Relaxed point defects in GaN (P63mc)

Each is one defect in a periodic cell, named by the atoms that it adds and removes. Nearby atoms may have rearranged, and its site needn't be the most stable one. Unless it was free, the lattice is the bulk crystal's, which may come from another functional.

One N vacancy (Ga36N35, charge +3), relaxed in r2SCAN+rVV10:
71
Lattice="9.5286 0 0 4.7643 8.252 0 0 0 10.3463" pbc="T T T"
N 3.17 1.847 1.933
N 6.354 1.848 1.934
N 7.926 4.569 1.934
N 11.127 4.568 1.934
N 6.334 7.326 1.932
N 9.528 7.331 1.949
N 12.722 7.325 1.933
N 4.762 4.579 1.95
Ga 4.764 0.909 2.593
Ga 3.19 3.673 2.612
Ga 6.334 3.674 2.612
Ga 4.763 6.393 2.61
Ga 7.947 6.42 2.593
Ga 11.111 6.419 2.593
Ga 1.88 0.744 2.712
Ga 7.646 0.744 2.713
Ga 9.527 4.002 2.712
N 4.768 0.918 4.528
N 3.181 3.67 4.54
N 6.352 3.671 4.541
N 4.768 6.416 4.54
N 7.945 6.42 4.527
N 11.12 6.419 4.528
N 1.591 0.916 4.554
N 7.944 0.918 4.554
N 9.531 3.671 4.554
Ga 9.532 1.836 5.185
Ga 3.205 1.857 5.199
Ga 6.328 1.859 5.2
Ga 4.766 4.585 5.191
Ga 7.909 4.599 5.201
Ga 11.153 4.598 5.201
Ga 6.349 7.3 5.201
Ga 9.532 7.337 5.187
Ga 12.715 7.301 5.2
N 3.183 1.834 7.127
N 6.342 1.835 7.127
N 9.527 1.83 7.141
N 4.761 4.579 7.126
N 7.929 4.588 7.128
N 11.123 4.587 7.128
N 6.351 7.32 7.128
N 9.527 7.332 7.125
N 12.704 7.321 7.128
Ga 1.618 0.894 7.709
Ga 7.907 0.896 7.711
Ga 9.526 3.702 7.71
Ga 4.763 0.906 7.766
Ga 3.182 3.668 7.766
Ga 6.341 3.669 7.766
Ga 4.762 6.403 7.766
Ga 7.946 6.42 7.766
Ga 11.109 6.419 7.766
N 1.607 0.905 9.707
N 4.769 0.917 9.716
N 7.929 0.908 9.708
N 3.179 3.668 9.713
N 6.355 3.669 9.713
N 9.53 3.691 9.706
N 4.767 6.416 9.712
N 7.946 6.42 9.716
N 11.119 6.42 9.716
Ga 9.533 1.836 9.909
Ga 3.19 1.844 10.32
Ga 6.344 1.846 10.32
Ga 4.766 4.584 10.344
Ga 7.927 4.591 10.32
Ga 11.134 4.591 10.321
Ga 6.351 7.319 10.319
Ga 9.533 7.337 10.337
Ga 12.712 7.32 10.32

One N vacancy (Ga36N35, charge -3), loosely relaxed in r2SCAN+rVV10:
71
Lattice="9.5286 0 0 4.7643 8.252 0 0 0 10.3463" pbc="T T T"
Ga 3.161 1.821 0.023
Ga 6.405 1.836 0.033
Ga 4.767 4.584 0.018
Ga 11.101 4.591 0.016
Ga 9.537 7.342 0.009
Ga 6.363 7.356 0.005
Ga 12.734 7.384 0.034
Ga 9.635 1.922 0.188
N 7.873 4.637 1.92
N 6.365 7.226 1.927
N 3.093 1.783 1.971
N 6.384 1.8 1.97
N 4.722 4.537 1.959
N 11.057 4.562 1.962
N 9.526 7.333 1.952
N 12.685 7.334 1.965
Ga 9.369 3.439 2.444
Ga 1.266 0.846 2.498
Ga 4.753 0.915 2.582
Ga 3.109 3.626 2.575
Ga 6.359 3.642 2.572
Ga 4.746 6.402 2.569
Ga 7.945 6.413 2.582
Ga 11.109 6.405 2.582
Ga 8.231 1.015 2.682
N 1.605 0.913 4.544
N 4.768 0.919 4.54
N 3.179 3.67 4.531
N 6.348 3.664 4.537
N 9.536 3.676 4.527
N 4.758 6.408 4.536
N 7.952 6.423 4.536
N 11.117 6.421 4.54
N 7.907 0.895 4.662
Ga 3.17 1.828 5.148
Ga 9.53 1.836 5.138
Ga 7.956 4.577 5.137
Ga 11.106 4.581 5.144
Ga 6.352 7.343 5.143
Ga 6.349 1.832 5.19
Ga 4.764 4.581 5.166
Ga 9.536 7.34 5.173
Ga 12.702 7.328 5.196
N 3.202 1.844 7.105
N 6.356 1.839 7.149
N 9.546 1.846 7.101
N 4.766 4.583 7.123
N 7.927 4.592 7.09
N 11.143 4.602 7.102
N 6.35 7.322 7.096
N 9.541 7.344 7.127
N 12.714 7.335 7.155
Ga 1.6 0.918 7.73
Ga 9.537 3.686 7.715
Ga 7.941 6.422 7.747
Ga 4.769 0.927 7.787
Ga 7.976 0.938 7.784
Ga 3.176 3.666 7.768
Ga 6.358 3.672 7.767
Ga 4.772 6.416 7.773
Ga 11.128 6.418 7.784
N 1.643 0.898 9.633
N 9.537 3.756 9.607
N 4.791 0.932 9.731
N 8 0.956 9.728
N 3.178 3.67 9.716
N 6.356 3.677 9.709
N 4.772 6.416 9.714
N 7.954 6.439 9.684
N 11.143 6.446 9.725
Ga 7.959 4.6 10.339

One N vacancy (Ga36N35, charge +1), loosely relaxed in r2SCAN+rVV10:
71
Lattice="9.5286 0 0 4.7643 8.252 0 0 0 10.3463" pbc="T T T"
N 3.168 1.84 1.944
N 6.361 1.839 1.943
N 4.765 4.582 1.942
N 7.939 4.574 1.944
N 11.121 4.571 1.943
N 6.345 7.336 1.947
N 9.529 7.332 1.944
N 12.716 7.336 1.946
Ga 1.61 0.902 2.591
Ga 4.766 0.903 2.596
Ga 7.928 0.908 2.588
Ga 3.186 3.671 2.596
Ga 6.346 3.672 2.595
Ga 9.529 3.691 2.591
Ga 4.767 6.406 2.595
Ga 7.949 6.419 2.595
Ga 11.108 6.421 2.596
N 1.579 0.922 4.522
N 4.766 0.917 4.536
N 7.952 0.922 4.524
N 3.179 3.669 4.537
N 6.354 3.669 4.536
N 9.53 3.655 4.523
N 4.767 6.416 4.536
N 7.942 6.419 4.536
N 11.119 6.418 4.537
Ga 3.181 1.839 5.174
Ga 6.352 1.839 5.174
Ga 9.53 1.834 5.191
Ga 4.767 4.585 5.179
Ga 7.938 4.585 5.175
Ga 11.123 4.584 5.176
Ga 6.351 7.331 5.174
Ga 9.53 7.335 5.179
Ga 12.71 7.331 5.173
N 3.168 1.826 7.123
N 6.354 1.827 7.123
N 9.526 1.83 7.13
N 4.762 4.58 7.121
N 7.943 4.578 7.124
N 11.107 4.577 7.125
N 6.35 7.337 7.123
N 9.526 7.331 7.122
N 12.702 7.336 7.122
Ga 1.583 0.913 7.765
Ga 4.762 0.911 7.753
Ga 7.939 0.913 7.763
Ga 3.174 3.664 7.753
Ga 6.349 3.664 7.754
Ga 9.525 3.66 7.767
Ga 4.762 6.413 7.754
Ga 7.939 6.415 7.754
Ga 11.113 6.416 7.754
N 1.587 0.919 9.736
N 4.767 0.917 9.706
N 7.944 0.918 9.731
N 3.18 3.668 9.703
N 6.355 3.669 9.703
N 9.531 3.664 9.739
N 4.768 6.419 9.704
N 7.944 6.42 9.707
N 11.119 6.419 9.707
Ga 3.188 1.842 10.338
Ga 6.346 1.842 10.337
Ga 9.529 1.832 10.326
Ga 4.768 4.586 10.337
Ga 7.932 4.591 10.342
Ga 11.131 4.59 10.338
Ga 6.355 7.324 10.343
Ga 9.531 7.337 10.341
Ga 12.708 7.324 10.339

One N vacancy (Ga36N35, charge -1), loosely relaxed in r2SCAN+rVV10:
71
Lattice="9.5286 0 0 4.7643 8.252 0 0 0 10.3463" pbc="T T T"
Ga 6.399 1.833 0.005
Ga 7.97 4.548 0.018
Ga 11.112 4.545 0.04
Ga 4.766 4.586 0.001
Ga 9.552 7.325 0.002
Ga 12.734 7.354 0.039
Ga 9.719 1.687 0.119
N 3.187 1.841 1.922
N 6.293 1.872 1.939
N 4.695 4.616 1.947
N 7.873 4.621 1.949
N 6.364 7.293 1.92
N 9.53 7.335 1.947
N 11.013 4.526 1.991
N 12.707 7.455 1.991
Ga 1.472 0.957 2.325
Ga 4.752 0.91 2.583
Ga 3.121 3.665 2.581
Ga 6.296 3.704 2.582
Ga 7.943 6.424 2.589
Ga 11.113 6.421 2.595
Ga 4.744 6.458 2.576
Ga 7.985 1.174 2.656
Ga 9.328 3.518 2.676
N 1.532 0.95 4.393
N 4.753 0.922 4.532
N 3.16 3.688 4.53
N 6.336 3.683 4.543
N 4.746 6.425 4.528
N 7.938 6.433 4.539
N 11.115 6.426 4.546
N 7.913 0.922 4.608
N 9.515 3.71 4.627
Ga 3.138 1.838 5.096
Ga 6.335 7.37 5.098
Ga 6.332 1.85 5.194
Ga 9.513 1.854 5.176
Ga 4.749 4.597 5.172
Ga 7.921 4.605 5.204
Ga 11.105 4.601 5.196
Ga 9.529 7.341 5.176
Ga 12.695 7.346 5.184
N 3.195 1.831 7.055
N 6.368 1.832 7.144
N 9.553 1.812 7.122
N 4.764 4.58 7.122
N 6.362 7.312 7.056
N 9.544 7.324 7.126
N 12.706 7.33 7.143
N 7.948 4.564 7.155
N 11.115 4.578 7.155
Ga 1.627 0.889 7.696
Ga 4.772 0.911 7.743
Ga 4.774 6.419 7.75
Ga 7.947 6.409 7.747
Ga 7.969 0.916 7.789
Ga 9.538 3.626 7.804
Ga 3.177 3.652 7.752
Ga 6.349 3.665 7.777
Ga 11.129 6.408 7.796
N 1.738 0.832 9.588
N 4.828 0.901 9.689
N 8.011 0.928 9.745
N 3.188 3.656 9.702
N 6.358 3.669 9.718
N 4.782 6.418 9.7
N 7.991 6.375 9.691
N 11.15 6.396 9.749
N 9.554 3.574 9.768
Ga 3.235 1.815 10.317
Ga 6.402 7.295 10.324

One N vacancy (Ga36N35, charge +2, atomic moments summing to 0.5 μB), loosely relaxed in r2SCAN+rVV10:
71
Lattice="9.5286 0 0 4.7643 8.252 0 0 0 10.3463" pbc="T T T"
N 3.173 1.842 1.94
N 6.354 1.844 1.939
N 4.763 4.58 1.944
N 7.93 4.575 1.939
N 11.126 4.574 1.939
N 6.34 7.327 1.94
N 9.528 7.332 1.947
N 12.717 7.327 1.94
Ga 1.731 0.832 2.648
Ga 7.804 0.836 2.645
Ga 4.766 0.902 2.599
Ga 3.189 3.673 2.604
Ga 6.338 3.673 2.603
Ga 9.528 3.833 2.648
Ga 4.764 6.399 2.602
Ga 7.951 6.422 2.6
Ga 11.106 6.423 2.599
N 1.587 0.919 4.543
N 4.767 0.917 4.535
N 7.947 0.919 4.543
N 3.181 3.669 4.538
N 6.353 3.669 4.538
N 9.531 3.664 4.542
N 4.767 6.416 4.538
N 7.944 6.419 4.535
N 11.12 6.419 4.535
Ga 3.194 1.847 5.187
Ga 6.341 1.847 5.186
Ga 9.531 1.834 5.187
Ga 4.767 4.585 5.184
Ga 7.924 4.592 5.187
Ga 11.138 4.592 5.187
Ga 6.351 7.316 5.187
Ga 9.532 7.336 5.184
Ga 12.712 7.317 5.186
N 3.175 1.829 7.126
N 6.349 1.831 7.126
N 9.527 1.83 7.132
N 4.761 4.579 7.123
N 7.937 4.582 7.126
N 11.115 4.582 7.126
N 6.351 7.329 7.126
N 9.526 7.331 7.125
N 12.703 7.329 7.125
Ga 1.598 0.905 7.734
Ga 7.926 0.906 7.734
Ga 9.526 3.679 7.735
Ga 4.762 0.909 7.759
Ga 3.178 3.666 7.759
Ga 6.345 3.667 7.759
Ga 4.762 6.408 7.759
Ga 7.942 6.417 7.759
Ga 11.111 6.417 7.759
N 1.6 0.91 9.721
N 4.767 0.916 9.71
N 7.933 0.911 9.718
N 3.179 3.668 9.708
N 6.355 3.669 9.708
N 9.53 3.681 9.721
N 4.767 6.418 9.707
N 7.945 6.42 9.711
N 11.118 6.42 9.71
Ga 9.531 1.834 10.108
Ga 3.192 1.844 10.331
Ga 6.342 1.844 10.331
Ga 4.766 4.585 10.339
Ga 7.927 4.593 10.333
Ga 11.134 4.593 10.331
Ga 6.353 7.318 10.333
Ga 9.531 7.336 10.341
Ga 12.709 7.319 10.332

One N vacancy (Ga36N35, charge -2, atomic moments summing to 0.6 μB), loosely relaxed in r2SCAN+rVV10:
71
Lattice="9.5286 0 0 4.7643 8.252 0 0 0 10.3463" pbc="T T T"
Ga 3.148 1.836 0.031
Ga 6.394 1.843 0.034
Ga 4.767 4.583 0.009
Ga 6.346 7.37 0.012
Ga 9.534 7.351 0.006
Ga 12.73 7.38 0.02
Ga 9.561 2.004 0.152
N 7.897 4.622 1.918
N 11.095 4.578 1.944
N 6.357 7.24 1.939
N 3.076 1.776 1.982
N 6.43 1.781 1.98
N 4.744 4.515 1.953
N 9.529 7.333 1.951
N 12.698 7.295 1.953
Ga 9.451 3.49 2.377
Ga 1.309 0.826 2.599
Ga 4.76 0.913 2.588
Ga 3.128 3.623 2.578
Ga 6.374 3.631 2.574
Ga 4.757 6.369 2.575
Ga 7.947 6.411 2.585
Ga 11.109 6.407 2.584
Ga 8.217 0.902 2.666
N 4.768 0.915 4.542
N 9.535 3.638 4.458
N 3.183 3.657 4.531
N 6.35 3.656 4.531
N 4.765 6.4 4.539
N 7.952 6.415 4.537
N 11.116 6.414 4.537
N 1.611 0.897 4.583
N 7.92 0.891 4.63
Ga 7.961 4.563 5.119
Ga 11.104 4.566 5.124
Ga 3.177 1.822 5.172
Ga 6.354 1.825 5.184
Ga 9.534 1.822 5.159
Ga 4.767 4.572 5.169
Ga 6.356 7.324 5.176
Ga 9.534 7.336 5.175
Ga 12.706 7.317 5.195
N 3.187 1.838 7.129
N 6.353 1.835 7.143
N 9.535 1.855 7.112
N 4.765 4.582 7.122
N 7.927 4.597 7.074
N 11.136 4.601 7.081
N 6.345 7.334 7.126
N 9.534 7.347 7.127
N 12.715 7.341 7.149
Ga 9.531 3.7 7.706
Ga 7.939 6.424 7.748
Ga 1.581 0.93 7.766
Ga 4.766 0.928 7.791
Ga 7.964 0.939 7.786
Ga 3.172 3.669 7.76
Ga 6.359 3.671 7.758
Ga 4.767 6.413 7.775
Ga 11.123 6.423 7.763
N 9.534 3.8 9.596
N 1.576 0.946 9.701
N 4.774 0.945 9.74
N 7.993 0.965 9.735
N 3.174 3.677 9.71
N 6.358 3.68 9.704
N 4.769 6.419 9.717
N 7.939 6.464 9.689
N 11.139 6.464 9.707
Ga 7.944 4.626 10.329
Ga 11.116 4.62 10.343

One Ga vacancy (Ga35N36, charge -3), loosely relaxed in r2SCAN+rVV10:
71
Lattice="9.5286 0 0 4.7643 8.252 0 0 0 10.3463" pbc="T T T"
N 9.527 7.332 1.945
N 3.181 1.832 1.953
N 6.345 1.832 1.953
N 4.765 4.583 1.954
N 7.937 4.585 1.954
N 11.12 4.585 1.954
N 6.353 7.329 1.954
N 12.701 7.327 1.953
N 9.526 1.829 2.097
Ga 1.55 0.937 2.547
Ga 7.975 0.935 2.546
Ga 9.529 3.62 2.546
Ga 4.763 0.918 2.567
Ga 3.168 3.661 2.571
Ga 6.361 3.66 2.572
Ga 4.764 6.427 2.572
Ga 7.936 6.413 2.567
Ga 11.119 6.413 2.567
N 1.613 0.908 4.542
N 4.768 0.915 4.528
N 7.925 0.907 4.541
N 3.183 3.671 4.529
N 6.355 3.67 4.529
N 9.533 3.692 4.541
N 4.768 6.418 4.529
N 7.946 6.42 4.528
N 11.118 6.421 4.528
Ga 9.532 1.835 5.139
Ga 3.178 1.831 5.177
Ga 6.358 1.83 5.177
Ga 4.769 4.587 5.174
Ga 7.951 4.586 5.178
Ga 11.115 4.587 5.177
Ga 6.359 7.342 5.178
Ga 9.532 7.336 5.178
Ga 12.704 7.342 5.177
N 3.182 1.839 7.111
N 6.344 1.837 7.11
N 9.527 1.83 7.084
N 4.765 4.583 7.119
N 7.931 4.583 7.112
N 11.126 4.583 7.111
N 6.349 7.325 7.111
N 9.528 7.332 7.128
N 12.705 7.323 7.111
Ga 1.568 0.927 7.821
Ga 4.762 0.923 7.792
Ga 7.957 0.925 7.819
Ga 9.528 3.642 7.822
Ga 3.171 3.663 7.772
Ga 6.357 3.661 7.771
Ga 4.763 6.423 7.771
Ga 7.931 6.411 7.793
Ga 11.123 6.41 7.792
N 1.686 0.868 9.671
N 4.767 0.933 9.726
N 7.856 0.868 9.671
N 3.191 3.675 9.713
N 6.349 3.673 9.712
N 9.535 3.776 9.671
N 4.767 6.412 9.712
N 7.932 6.412 9.726
N 11.133 6.411 9.726
Ga 3.128 1.82 10.331
Ga 6.409 1.817 10.33
Ga 7.987 4.547 10.331
Ga 11.081 4.548 10.331
Ga 4.77 4.588 10.342
Ga 9.532 7.336 10.323
Ga 6.344 7.394 10.331
Ga 12.72 7.393 10.331

One Ga vacancy (Ga35N36, charge -2, atomic moments summing to 0.7 μB), loosely relaxed in r2SCAN+rVV10:
71
Lattice="9.5286 0 0 4.7643 8.252 0 0 0 10.3463" pbc="T T T"
Ga 6.382 1.858 0.017
Ga 4.769 4.587 0.003
Ga 12.737 7.346 0.016
N 9.529 7.333 1.949
N 3.18 1.832 1.952
N 6.348 1.832 1.961
N 4.765 4.583 1.955
N 7.937 4.587 1.955
N 11.119 4.585 1.952
N 6.354 7.329 1.955
N 12.703 7.329 1.961
N 9.52 1.825 2.06
Ga 1.544 0.938 2.548
Ga 9.527 3.615 2.545
Ga 4.76 0.917 2.577
Ga 7.978 0.937 2.567
Ga 3.168 3.662 2.577
Ga 6.361 3.667 2.582
Ga 4.769 6.424 2.583
Ga 7.937 6.414 2.575
Ga 11.116 6.411 2.577
N 1.61 0.909 4.539
N 4.768 0.917 4.533
N 3.183 3.671 4.53
N 6.354 3.669 4.535
N 9.533 3.689 4.537
N 4.767 6.418 4.535
N 7.946 6.421 4.531
N 11.119 6.421 4.532
N 7.925 0.908 4.553
Ga 9.535 1.838 5.132
Ga 3.177 1.833 5.172
Ga 6.355 1.833 5.177
Ga 4.767 4.586 5.175
Ga 7.951 4.587 5.173
Ga 11.115 4.585 5.171
Ga 6.36 7.343 5.173
Ga 9.531 7.336 5.178
Ga 12.705 7.338 5.177
N 3.183 1.839 7.111
N 6.344 1.837 7.12
N 9.534 1.835 7.089
N 4.763 4.582 7.122
N 7.932 4.585 7.11
N 11.126 4.584 7.11
N 6.351 7.324 7.111
N 9.528 7.332 7.129
N 12.704 7.324 7.12
Ga 1.578 0.922 7.793
Ga 4.758 0.92 7.779
Ga 7.963 0.928 7.753
Ga 3.171 3.664 7.768
Ga 6.358 3.669 7.766
Ga 9.529 3.655 7.801
Ga 4.769 6.419 7.766
Ga 7.934 6.411 7.786
Ga 11.117 6.407 7.78
N 7.809 0.839 9.645
N 1.695 0.857 9.658
N 4.779 0.928 9.723
N 3.19 3.676 9.712
N 6.354 3.681 9.712
N 9.531 3.78 9.662
N 4.775 6.413 9.711
N 7.936 6.416 9.723
N 11.134 6.424 9.723
Ga 3.129 1.834 10.344
Ga 11.087 4.543 10.342
Ga 7.983 4.561 10.342
Ga 9.527 7.332 10.337
Ga 6.353 7.377 10.344

One interstitial N atom (Ga36N37, charge +1, atomic moments summing to 1.5 μB), loosely relaxed in r2SCAN+rVV10:
73
Lattice="9.5286 0 0 4.7643 8.252 0 0 0 10.3463" pbc="T T T"
Ga 3.17 1.828 0.007
Ga 6.369 1.829 0.008
Ga 4.766 4.572 0.02
Ga 6.352 7.333 0.002
Ga 9.532 7.333 0.011
Ga 12.713 7.336 0.005
N 9.535 2.31 1.558
N 7.906 4.608 1.94
N 11.143 4.608 1.94
N 3.161 1.811 1.965
N 6.366 1.813 1.966
N 4.761 4.545 1.965
N 6.367 7.263 1.951
N 9.528 7.328 1.964
N 12.691 7.267 1.954
N 9.527 1.3 2.362
Ga 4.764 0.913 2.597
Ga 3.169 3.65 2.603
Ga 6.352 3.651 2.604
Ga 9.526 3.915 2.638
Ga 4.763 6.378 2.601
Ga 7.949 6.405 2.602
Ga 11.11 6.405 2.6
Ga 1.802 0.727 2.74
Ga 7.726 0.729 2.745
N 4.768 0.906 4.543
N 3.18 3.649 4.544
N 6.354 3.649 4.545
N 9.53 3.648 4.532
N 4.768 6.403 4.547
N 7.95 6.401 4.543
N 11.115 6.401 4.543
N 1.635 0.874 4.633
N 7.9 0.876 4.637
Ga 3.208 1.835 5.223
Ga 6.326 1.835 5.225
Ga 9.532 1.799 5.159
Ga 4.766 4.569 5.19
Ga 7.927 4.572 5.185
Ga 11.134 4.572 5.184
Ga 6.358 7.28 5.227
Ga 9.533 7.326 5.192
Ga 12.706 7.28 5.227
N 9.528 1.826 7.124
N 4.762 4.57 7.137
N 7.919 4.584 7.112
N 11.132 4.583 7.112
N 9.527 7.329 7.136
N 3.189 1.829 7.152
N 6.336 1.829 7.154
N 6.347 7.303 7.152
N 12.707 7.304 7.154
Ga 1.606 0.892 7.727
Ga 7.921 0.893 7.728
Ga 9.525 3.698 7.685
Ga 4.763 0.904 7.8
Ga 3.177 3.661 7.781
Ga 6.347 3.661 7.782
Ga 4.763 6.394 7.797
Ga 7.945 6.408 7.778
Ga 11.109 6.407 7.779
N 9.531 3.757 9.609
N 1.601 0.906 9.685
N 4.77 0.918 9.744
N 7.94 0.909 9.689
N 3.175 3.661 9.729
N 6.359 3.662 9.729
N 4.768 6.407 9.74
N 7.942 6.43 9.718
N 11.123 6.432 9.72
Ga 9.536 1.896 10.012
Ga 7.94 4.596 10.331
Ga 11.122 4.598 10.332

One interstitial N atom (Ga36N37, charge +3), loosely relaxed in r2SCAN+rVV10:
73
Lattice="9.5286 0 0 4.7643 8.252 0 0 0 10.3463" pbc="T T T"
Ga 4.764 4.587 0.004
N 9.578 2.224 1.621
N 3.179 1.827 1.947
N 6.359 1.832 1.949
N 7.918 4.579 1.923
N 11.128 4.581 1.928
N 6.356 7.293 1.935
N 12.7 7.303 1.941
N 4.759 4.568 1.952
N 9.528 7.329 1.952
N 9.538 1.286 2.292
Ga 4.77 0.921 2.582
Ga 3.185 3.662 2.61
Ga 6.331 3.664 2.612
Ga 4.758 6.38 2.609
Ga 7.956 6.404 2.591
Ga 11.106 6.406 2.589
Ga 9.525 4.058 2.726
Ga 1.967 0.675 2.771
Ga 7.58 0.686 2.773
N 4.768 0.922 4.525
N 3.178 3.671 4.54
N 6.351 3.673 4.541
N 4.766 6.42 4.54
N 7.944 6.424 4.522
N 11.119 6.423 4.523
N 1.611 0.906 4.59
N 7.92 0.91 4.597
N 9.528 3.68 4.555
Ga 9.529 1.841 5.188
Ga 3.22 1.867 5.213
Ga 6.315 1.868 5.216
Ga 4.764 4.588 5.19
Ga 7.905 4.603 5.201
Ga 11.153 4.603 5.2
Ga 6.347 7.289 5.216
Ga 9.532 7.344 5.19
Ga 12.713 7.291 5.217
N 3.19 1.843 7.132
N 6.334 1.846 7.134
N 9.526 1.842 7.137
N 4.759 4.587 7.129
N 7.916 4.603 7.118
N 11.132 4.601 7.118
N 6.347 7.322 7.133
N 9.526 7.341 7.124
N 12.706 7.322 7.135
Ga 1.627 0.899 7.696
Ga 7.897 0.899 7.699
Ga 9.524 3.735 7.67
Ga 4.763 0.912 7.779
Ga 3.181 3.676 7.774
Ga 6.338 3.678 7.773
Ga 4.761 6.408 7.78
Ga 7.947 6.431 7.765
Ga 11.107 6.43 7.767
N 9.527 3.737 9.627
N 1.606 0.919 9.681
N 4.769 0.924 9.724
N 7.932 0.923 9.682
N 3.176 3.672 9.721
N 6.354 3.673 9.721
N 4.766 6.424 9.726
N 7.944 6.436 9.709
N 11.121 6.437 9.712
Ga 9.532 1.879 9.806
Ga 3.187 1.845 10.328
Ga 6.351 1.845 10.329
Ga 7.927 4.605 10.299
Ga 11.129 4.606 10.304
Ga 6.352 7.334 10.311
Ga 9.532 7.343 10.338
Ga 12.71 7.337 10.32

One interstitial N atom (Ga36N37, charge -1), loosely relaxed in r2SCAN+rVV10:
73
Lattice="9.5286 0 0 4.7643 8.252 0 0 0 10.3463" pbc="T T T"
Ga 3.132 1.827 0.009
Ga 6.387 1.828 0.003
Ga 4.767 4.572 0.024
Ga 9.53 7.341 0.009
N 9.646 2.352 1.572
N 7.89 4.66 1.935
N 11.17 4.686 1.93
N 6.364 7.295 1.912
N 12.689 7.291 1.921
N 3.156 1.816 1.963
N 6.365 1.822 1.955
N 4.763 4.56 1.965
N 9.525 7.353 1.959
Ga 4.759 0.938 2.589
Ga 3.146 3.663 2.578
Ga 6.371 3.661 2.585
Ga 9.537 3.882 2.552
Ga 4.761 6.419 2.571
Ga 7.933 6.441 2.587
Ga 11.119 6.448 2.595
Ga 1.691 0.786 2.707
Ga 7.798 0.776 2.718
N 9.498 1.442 2.701
N 4.769 0.92 4.536
N 3.179 3.661 4.531
N 6.356 3.656 4.536
N 9.535 3.731 4.496
N 4.766 6.416 4.531
N 7.948 6.414 4.533
N 11.113 6.416 4.54
N 1.702 0.85 4.66
N 7.832 0.841 4.667
Ga 9.529 1.809 4.888
Ga 3.213 1.841 5.214
Ga 6.323 1.837 5.224
Ga 4.767 4.58 5.166
Ga 7.943 4.583 5.159
Ga 11.123 4.585 5.162
Ga 6.365 7.292 5.216
Ga 9.53 7.341 5.175
Ga 12.697 7.288 5.227
N 9.525 1.833 7.002
N 3.195 1.843 7.148
N 4.762 4.575 7.122
N 7.922 4.588 7.096
N 11.133 4.588 7.099
N 6.346 7.296 7.144
N 9.525 7.34 7.125
N 6.33 1.84 7.158
N 12.708 7.298 7.155
Ga 1.573 0.916 7.677
Ga 7.955 0.917 7.688
Ga 9.528 3.659 7.662
Ga 4.759 0.915 7.803
Ga 3.173 3.668 7.777
Ga 6.352 3.669 7.774
Ga 4.763 6.396 7.789
Ga 7.947 6.407 7.768
Ga 11.105 6.409 7.77
N 1.595 0.899 9.625
N 7.942 0.905 9.647
N 9.532 3.744 9.583
N 4.762 0.929 9.743
N 3.175 3.668 9.722
N 6.359 3.668 9.719
N 4.766 6.402 9.727
N 7.949 6.426 9.704
N 11.113 6.432 9.704
Ga 9.535 1.886 10.171
Ga 7.957 4.583 10.337
Ga 11.106 4.589 10.337
Ga 6.355 7.346 10.32
Ga 12.706 7.345 10.33

One interstitial N atom (Ga36N37, charge -3), loosely relaxed in r2SCAN+rVV10:
73
Lattice="9.5286 0 0 4.7643 8.252 0 0 0 10.3463" pbc="T T T"
Ga 7.959 4.592 0.01
Ga 11.111 4.589 0.011
Ga 9.532 7.325 0.012
Ga 9.534 1.694 0.101
Ga 6.241 7.402 0.099
Ga 12.812 7.395 0.091
N 14.274 8.231 1.037
N 3.176 1.832 1.929
N 6.376 1.824 1.928
N 4.769 4.612 1.928
N 7.953 4.587 1.957
N 11.11 4.584 1.956
N 9.528 7.326 1.956
N 9.545 2.079 2.118
N 6.585 7.221 2.114
N 12.467 7.202 2.118
Ga 8.061 0.842 2.457
Ga 1.5 0.86 2.479
Ga 4.775 0.904 2.55
Ga 3.172 3.681 2.549
Ga 6.365 3.675 2.547
Ga 4.763 6.567 2.45
Ga 9.533 3.78 2.682
Ga 8.046 6.359 2.684
Ga 11.004 6.351 2.687
N 1.597 0.921 4.505
N 4.773 0.904 4.512
N 7.954 0.917 4.493
N 3.17 3.68 4.511
N 6.373 3.678 4.508
N 4.772 6.431 4.489
N 9.535 3.717 4.626
N 7.988 6.395 4.627
N 11.079 6.394 4.63
Ga 3.18 1.835 5.116
Ga 6.37 1.832 5.11
Ga 9.536 1.837 5.115
Ga 4.773 4.601 5.106
Ga 6.361 7.338 5.114
Ga 12.708 7.336 5.107
Ga 7.939 4.582 5.244
Ga 11.131 4.581 5.245
Ga 9.534 7.347 5.245
N 3.197 1.842 7.061
N 6.335 1.843 7.055
N 9.531 1.834 7.072
N 4.767 4.558 7.051
N 6.358 7.33 7.07
N 12.699 7.328 7.065
N 7.939 4.579 7.176
N 11.122 4.576 7.177
N 9.528 7.338 7.176
Ga 1.601 0.919 7.708
Ga 7.93 0.918 7.7
Ga 4.764 6.401 7.698
Ga 4.767 0.93 7.761
Ga 9.53 3.632 7.811
Ga 3.193 3.658 7.761
Ga 6.341 3.658 7.76
Ga 7.914 6.431 7.81
Ga 11.142 6.429 7.806
N 1.679 0.964 9.591
N 7.86 0.966 9.577
N 4.769 6.318 9.574
N 4.772 0.918 9.702
N 9.536 3.627 9.74
N 3.183 3.669 9.702
N 6.359 3.669 9.701
N 7.916 6.438 9.739
N 11.144 6.432 9.735
Ga 3.184 1.836 10.325
Ga 6.361 1.834 10.323
Ga 4.771 4.589 10.323
